Relaxed structures from a DFT study of these cases:
- the etch step (*Ge)2(*GeH)SiH + F2(g) → (*Ge)(*GeH)SiHF + *GeF (F2 breaking the Si-Ge back bond) on Si0.5Ge0.5(100)-(2×1), with one H on each dimer atom
- the etch step F2(g) → F (on a further Si) + F (on the site's own Si), with the surface's Ge-Si (the named bond) parted (the first reaction of F2 near the Si-Ge back bond of (*Ge)2(*GeH)SiH) on Si0.5Ge0.5(100)-(2×1), with one H on each dimer atom

They can include metastable forms, forms that only their symmetry keeps from distorting, and reference structures, such as a clean host or a free molecule. Many lattices were held, and may come from another functional. Learned potentials proposed many of the starting structures, and made any amorphous part.

A slab (2 F, 28 Ge, 24 H and 28 Si atoms), relaxed in r2SCAN+rVV10 with the first 32 atoms held:
82
Lattice="11.0667 0 0 0 11.0667 0 0 0 25" pbc="T T F"
H 3.598 0.842 6.015
H 9.121 0.841 6.005
H 4.704 1.916 6.021
H 10.257 1.954 6.036
H 0.807 3.582 6.037
H 6.372 3.599 6.016
H 1.93 4.685 6.029
H 7.483 4.721 6.046
H 9.133 6.326 6.044
H 3.584 6.371 6
H 4.724 7.489 6.036
H 10.237 7.505 6.044
H 0.831 9.102 6.049
H 6.342 9.119 6.042
H 1.928 10.234 6.016
H 7.467 10.225 6.018
Ge 2.767 0 6.959
Ge 8.3 0 6.959
Si 0 2.767 6.959
Ge 5.533 2.767 6.959
Ge 2.767 5.533 6.959
Si 8.3 5.533 6.959
Si 0 8.3 6.959
Si 5.533 8.3 6.959
Si 1.383 1.383 8.343
Ge 6.917 1.383 8.343
Si 4.15 4.15 8.343
Ge 9.683 4.15 8.343
Si 1.383 6.917 8.343
Si 6.917 6.917 8.343
Ge 4.15 9.683 8.343
Ge 9.683 9.683 8.343
Si 2.741 2.791 9.67
Si 0.063 5.502 9.699
Ge 5.543 5.522 9.711
Si 8.256 8.307 9.682
Si 5.534 11.057 9.735
Ge 0.012 0.03 9.768
Ge 8.343 2.736 9.796
Ge 2.738 8.297 9.757
Ge 4.064 1.348 11.039
Ge 9.658 6.885 10.966
Si 1.368 4.093 11.115
Si 6.931 4.158 11.063
Si 1.444 9.758 11.122
Si 9.746 1.395 11.233
Ge 4.183 6.933 11.197
Ge 6.917 9.674 11.173
Si 8.235 5.585 12.35
Ge 11.026 8.328 12.341
Ge 5.547 2.743 12.357
Si 2.613 0.152 12.532
Si 0.076 2.738 12.59
Ge 2.818 5.39 12.567
Si 5.513 8.342 12.636
Ge 8.381 11.053 12.645
Ge 1.569 7.14 13.717
Ge 9.592 4.211 13.75
Si 6.932 6.863 13.839
Si 4.092 9.871 13.778
Ge 6.867 1.432 13.933
Si 9.822 9.598 13.944
Ge 4.269 4.017 13.984
Si 1.233 1.531 14.328
H 0.604 6.371 14.934
Si 5.067 0.44 15.134
Si 6.073 5.086 15.123
Ge 8.699 7.848 15.131
Ge 2.369 8.936 15.144
Ge 7.789 3.335 15.154
Si 0.521 10.519 15.196
Ge 3.354 2.155 15.278
Si 10.177 5.923 15.267
F 0.378 2.426 15.489
H 5.731 5.496 16.517
H 2.783 8.382 16.523
H 5.46 11.013 16.487
H 8.27 3.014 16.583
H 8.294 8.214 16.574
H 0.102 10.651 16.624
H 3.178 2.61 16.747
F 10.415 5.473 16.784

A slab (2 F, 28 Ge, 24 H and 28 Si atoms), relaxed in r2SCAN+rVV10 with the first 32 atoms held:
82
Lattice="11.0667 0 0 0 11.0667 0 0 0 25" pbc="T T F"
H 3.598 0.842 6.015
H 9.121 0.841 6.005
H 4.704 1.916 6.021
H 10.257 1.954 6.036
H 0.807 3.582 6.037
H 6.372 3.599 6.016
H 1.93 4.685 6.029
H 7.483 4.721 6.046
H 9.133 6.326 6.044
H 3.584 6.371 6
H 4.724 7.489 6.036
H 10.237 7.505 6.044
H 0.831 9.102 6.049
H 6.342 9.119 6.042
H 1.928 10.234 6.016
H 7.467 10.225 6.018
Ge 2.767 0 6.959
Ge 8.3 0 6.959
Si 0 2.767 6.959
Ge 5.533 2.767 6.959
Ge 2.767 5.533 6.959
Si 8.3 5.533 6.959
Si 0 8.3 6.959
Si 5.533 8.3 6.959
Si 1.383 1.383 8.343
Ge 6.917 1.383 8.343
Si 4.15 4.15 8.343
Ge 9.683 4.15 8.343
Si 1.383 6.917 8.343
Si 6.917 6.917 8.343
Ge 4.15 9.683 8.343
Ge 9.683 9.683 8.343
Ge 0.017 0.004 9.745
Si 2.721 2.825 9.675
Si 0.057 5.516 9.706
Ge 5.517 5.544 9.744
Si 8.267 8.299 9.693
Si 5.553 11.046 9.717
Ge 8.323 2.753 9.782
Ge 2.753 8.275 9.757
Ge 4.124 1.402 10.972
Ge 9.701 6.922 11.005
Si 9.704 1.347 11.15
Si 6.943 4.188 11.08
Si 1.399 9.683 11.095
Si 1.365 4.144 11.15
Ge 6.906 9.655 11.172
Ge 4.124 6.912 11.277
Si 2.793 11.064 12.344
Ge 5.522 2.807 12.37
Si 8.31 5.577 12.375
Si 0.055 2.652 12.463
Ge 11.054 8.325 12.453
Ge 8.334 0.015 12.615
Ge 2.655 5.521 12.728
Si 5.554 8.292 12.659
Ge 9.539 3.976 13.678
Si 1.482 1.293 13.8
Si 4.136 9.819 13.813
Ge 6.817 1.451 13.92
Si 7.026 6.845 13.884
Si 9.767 9.683 13.931
Ge 4.226 4.101 13.979
Ge 1.258 7.064 14.125
F 10.78 4.8 14.688
Si 5.007 0.475 15.112
Si 6.087 5.083 15.146
Ge 2.342 8.993 15.126
Si 0.525 10.65 15.079
Ge 3.262 2.19 15.155
Ge 7.762 3.299 15.195
Ge 8.665 7.986 15.222
Si 10.719 6.944 15.955
H 0.186 0.029 16.462
H 5.369 0.045 16.492
H 5.758 5.491 16.542
H 7.981 8.602 16.467
H 2.805 2.507 16.595
H 8.267 2.937 16.604
H 2.752 8.703 16.588
H 0.157 8.032 16.852
F 10.547 5.728 16.985

A slab (2 F, 28 Ge, 24 H and 28 Si atoms), relaxed in r2SCAN+rVV10 with the first 32 atoms held:
82
Lattice="11.0667 0 0 0 11.0667 0 0 0 25" pbc="T T F"
H 3.598 0.842 6.015
H 9.121 0.841 6.005
H 4.704 1.916 6.021
H 10.257 1.954 6.036
H 0.807 3.582 6.037
H 6.372 3.599 6.016
H 1.93 4.685 6.029
H 7.483 4.721 6.046
H 9.133 6.326 6.044
H 3.584 6.371 6
H 4.724 7.489 6.036
H 10.237 7.505 6.044
H 0.831 9.102 6.049
H 6.342 9.119 6.042
H 1.928 10.234 6.016
H 7.467 10.225 6.018
Ge 2.767 0 6.959
Ge 8.3 0 6.959
Si 0 2.767 6.959
Ge 5.533 2.767 6.959
Ge 2.767 5.533 6.959
Si 8.3 5.533 6.959
Si 0 8.3 6.959
Si 5.533 8.3 6.959
Si 1.383 1.383 8.343
Ge 6.917 1.383 8.343
Si 4.15 4.15 8.343
Ge 9.683 4.15 8.343
Si 1.383 6.917 8.343
Si 6.917 6.917 8.343
Ge 4.15 9.683 8.343
Ge 9.683 9.683 8.343
Si 2.706 2.812 9.671
Si 0.05 5.511 9.707
Ge 5.569 5.517 9.71
Ge 2.747 8.285 9.74
Si 8.257 8.289 9.693
Si 5.55 11.043 9.718
Ge 11.057 0.062 9.778
Ge 8.335 2.745 9.802
Ge 4.096 1.38 10.968
Ge 9.637 6.858 11.006
Si 1.348 4.127 11.146
Si 6.951 4.165 11.101
Si 1.377 9.697 11.071
Ge 4.215 6.933 11.161
Ge 6.915 9.662 11.174
Si 9.723 1.434 11.273
Si 2.744 0 12.358
Ge 5.515 2.757 12.351
Ge 11 8.31 12.37
Ge 2.827 5.467 12.517
Si 8.281 5.533 12.451
Si 5.53 8.307 12.643
Ge 8.354 11.048 12.642
Si 0.015 2.821 12.669
Ge 1.543 7.119 13.732
Si 1.445 1.295 13.839
Si 4.086 9.802 13.82
Ge 6.784 1.384 13.898
Ge 4.218 4.061 13.947
Si 6.953 6.853 13.885
Si 9.78 9.597 13.95
Ge 9.572 4.24 14.029
F 0.7 6.011 14.889
Si 4.979 0.449 15.114
Si 6.03 5.056 15.133
Ge 2.302 8.936 15.143
Si 0.507 10.6 15.094
Ge 3.246 2.175 15.162
Ge 7.667 3.228 15.159
Ge 8.667 7.908 15.225
Si 9.711 5.827 15.886
H 5.346 0.017 16.493
H 5.657 5.449 16.522
H 8.013 8.515 16.491
H 0.166 10.999 16.49
H 2.826 2.532 16.603
H 8.03 2.852 16.612
H 2.699 8.463 16.554
H 8.512 5.343 16.653
F 10.774 5.85 17.087
